Relaxed surfaces of Cr9BSi2C2O18H6 (P-1)

Miller indices refer to the conventional cell with roughly a = 8.4 Å, b = 8.4 Å, c = 14.1 Å, alpha = 90.0°, beta = 90.0°, gamma = 120.0°. A slab's termination, or an adsorbate's site, needn't be the most stable one. Unless it was free, the lattice is the bulk crystal's, which may come from another functional.

A (001) slab (2 B, 4 C, 18 Cr, 12 H, 36 O and 4 Si atoms), relaxed in r2SCAN+rVV10+U:
76
Lattice="8.429 0 0 4.2146 7.2996 0 0 0 26.6812" pbc="T T F"
H 3.819 4.277 7.149
H 11.316 5.782 7.149
H 2.891 0.928 7.16
H 10.478 4.223 7.153
H 6.272 6.665 7.155
H 8.042 6.724 7.155
C 2.919 4.761 7.534
C 7.14 7.204 7.539
Si 2.924 4.763 9.373
Si 7.14 7.199 9.377
O 2.975 3.215 9.943
O 9.988 5.494 9.944
O 4.24 5.584 9.937
O 7.193 5.652 9.945
O 1.562 0.626 9.952
O 4.237 0.714 9.953
O 7.188 0.941 10.023
B 7.14 2.33 9.999
O 5.912 2.982 10.017
O 8.319 3.066 10.022
Cr 1.501 2.325 10.91
Cr 5.749 4.75 10.897
Cr 9.954 7.216 10.91
Cr 4.341 2.322 11.118
Cr 8.532 4.76 11.117
Cr 4.332 7.21 11.117
O 5.693 1.402 12.221
O 8.67 1.538 12.222
O 2.843 1.617 12.19
O 9.904 3.836 12.194
O 4.446 3.98 12.182
O 7.059 4.043 12.211
O 5.702 6.269 12.178
O 8.667 6.414 12.19
O 11.272 6.479 12.194
Cr 2.92 4.762 13.137
Cr 7.141 7.203 13.138
Cr 7.144 2.327 13.169
Cr 1.526 2.333 13.544
Cr 5.73 4.768 13.513
Cr 9.948 7.192 13.543
O 1.602 0.616 14.488
O 4.207 0.681 14.492
O 7.172 0.826 14.503
O 5.815 3.052 14.471
O 8.428 3.115 14.499
O 2.97 3.259 14.487
O 10.032 5.478 14.491
O 4.204 5.557 14.459
O 7.181 5.693 14.46
Cr 4.343 2.335 15.564
Cr 8.533 4.773 15.563
Cr 4.328 7.185 15.564
Cr 7.125 2.345 15.785
Cr 2.944 4.77 15.771
Cr 7.135 7.178 15.771
O 5.681 1.443 16.736
O 8.634 1.511 16.744
O 2.886 1.601 16.737
O 9.899 3.88 16.738
O 4.555 4.029 16.659
O 6.962 4.113 16.665
B 5.734 4.765 16.682
O 5.686 6.154 16.658
O 8.637 6.381 16.728
O 11.312 6.469 16.729
Si 1.522 2.332 17.308
Si 9.949 7.196 17.305
C 1.526 2.334 19.147
C 9.949 7.19 19.142
H 4.832 0.371 19.526
H 6.602 0.43 19.526
H 1.558 1.313 19.532
H 9.056 2.818 19.533
H 2.396 2.872 19.528
H 9.983 6.167 19.522
